Relaxed crystal structures

LiZn2V3O8 (C2/m), relaxed in r2SCAN+U:
{"group": "C2/m", "cell": {"a": 10.15, "b": 5.897, "c": 5.901, "beta": 125.94}, "sites": [["Li", "2a", 0, 0, 0], ["Zn", "4i", 0.3788, 0, 0.6206], ["V", "2c", 0, 0, 0.5], ["V", "4e", 0.25, 0.25, 0], ["O", "4i", 0.2494, 0, 0.217], ["O", "4i", 0.2504, 0, 0.7713], ["O", "8j", 0.0211, 0.2341, 0.7589]]}

LiV2O5 (Cmc21), relaxed in r2SCAN+U:
{"group": "Cmc2_1", "cell": {"a": 3.605, "b": 9.911, "c": 11.203}, "sites": [["Li", "4a", 0, 0.0996, 0], ["V", "4a", 0, 0.2021, 0.3548], ["V", "4a", 0, 0.2064, 0.6526], ["O", "4a", 0, 0.043, 0.3794], ["O", "4a", 0, 0.0481, 0.6278], ["O", "4a", 0, 0.2373, 0.8248], ["O", "4a", 0, 0.2435, 0.1817], ["O", "4a", 0, 0.2864, 0.5097]]}

LiV2O5 (P1), relaxed in r2SCAN+U:
{"group": "P1", "cell": {"a": 5.363, "b": 5.412, "c": 7.252, "alpha": 107.94, "beta": 108.71, "gamma": 96.4}, "sites": [["Li", "1a", 0.71, 0.39, 0.22], ["Li", "1a", 0.203, 0.6594, 0.6678], ["V", "1a", 0.9754, 0.0249, -0.0586], ["V", "1a", -0.0511, 1.0389, 0.4393], ["V", "1a", 0.277, 0.6492, 0.2157], ["V", "1a", 0.6447, 0.412, 0.7234], ["O", "1a", 0.6022, 0.8073, 0.3679], ["O", "1a", 0.3159, 0.2611, 0.576], ["O", "1a", 0.0779, 0.701, 0.3657], ["O", "1a", 0.8392, 0.3625, 0.5711], ["O", "1a", 0.2967, 0.3204, 0.1294], ["O", "1a", 0.633, 0.741, 0.8102], ["O", "1a", 0.17, 0.7637, 0.0158], ["O", "1a", 0.7606, 0.2986, 0.9259], ["O", "1a", 0.8857, 0.0783, 0.2119], ["O", "1a", 0.0356, 0.9814, 0.7245]]}

LiV2O5 (Cmcm), relaxed in r2SCAN+U:
{"group": "Cmcm", "cell": {"a": 3.633, "b": 9.33, "c": 9.9}, "sites": [["Li", "4c", 0, 0.191, 0.25], ["V", "8f", 0, 0.1356, 0.5775], ["O", "4c", 0, 0.7919, 0.25], ["O", "8f", 0, 0.0383, 0.1163], ["O", "8f", 0, 0.3171, 0.0514]]}

LiV2O5 (Cm), relaxed in r2SCAN+U:
{"group": "Cm", "cell": {"a": 11.694, "b": 3.647, "c": 8.844, "beta": 108.88}, "sites": [["Li", "2a", 0.5, 0, 0.5], ["Li", "2a", 0.2184, 0, 0.5083], ["V", "2a", 0.9905, 0, 0.1701], ["V", "2a", 0.0351, 0, 0.8238], ["V", "2a", 0.2867, 0, 0.1723], ["V", "2a", 0.7382, 0, 0.8217], ["O", "2a", 0.4466, 0, 0.1427], ["O", "2a", 0.5791, 0, 0.8531], ["O", "2a", 0.1169, 0, 0.1065], ["O", "2a", 0.9082, 0, 0.8857], ["O", "2a", 0.8072, 0, 0.1164], ["O", "2a", 0.2186, 0, 0.8743], ["O", "2a", 0.0502, 0, 0.3653], ["O", "2a", 0.9806, 0, 0.6302], ["O", "2a", 0.32, 0, 0.3671], ["O", "2a", 0.702, 0, 0.624]]}

LiV2O5 (P21/m), relaxed in r2SCAN+U:
{"group": "P2_1/m", "cell": {"a": 7.716, "b": 3.624, "c": 6.322, "beta": 89.43}, "sites": [["Li", "2e", 0.4238, 0.25, 0.6913], ["V", "2e", 0.0812, 0.25, 0.8013], ["V", "2e", 0.2483, 0.25, 0.2556], ["O", "2e", 0.4571, 0.25, 0.3157], ["O", "2e", 0.269, 0.25, 0.9498], ["O", "2e", 0.1725, 0.25, 0.5628], ["O", "2e", 0.8288, 0.25, 0.7486], ["O", "2e", 0.9754, 0.25, 0.1556]]}

Li2ZnV3O8 (R3), relaxed in r2SCAN+U:
{"group": "R3", "cell": {"a": 5.832, "c": 14.366}, "sites": [["Li", "3a", 0, 0, 0], ["Li", "3a", 0, 0, 0.6192], ["Zn", "3a", 0, 0, 0.3752], ["V", "9b", 0.5178, -0.0068, 0.4976], ["O", "3a", 0, 0, 0.237], ["O", "3a", 0, 0, 0.7545], ["O", "9b", 0.0248, 0.4989, 0.7586], ["O", "9b", 0.9722, 0.5008, 0.2359]]}

LiV2O5 (P21/m), relaxed in r2SCAN+U:
{"group": "P2_1/m", "cell": {"a": 9.736, "b": 3.619, "c": 10.124, "beta": 143.54}, "sites": [["Li", "2e", 0.3897, 0.25, 0.6397], ["V", "2e", 0.3634, 0.25, -0.0152], ["V", "2e", 0.2085, 0.25, 0.1711], ["O", "2e", 0.4316, 0.25, 0.2244], ["O", "2e", 0.0889, 0.25, 0.7599], ["O", "2e", 0.3156, 0.25, 0.3988], ["O", "2e", 0.5041, 0.25, 0.9167], ["O", "2e", 0.8731, 0.25, 0.9243]]}
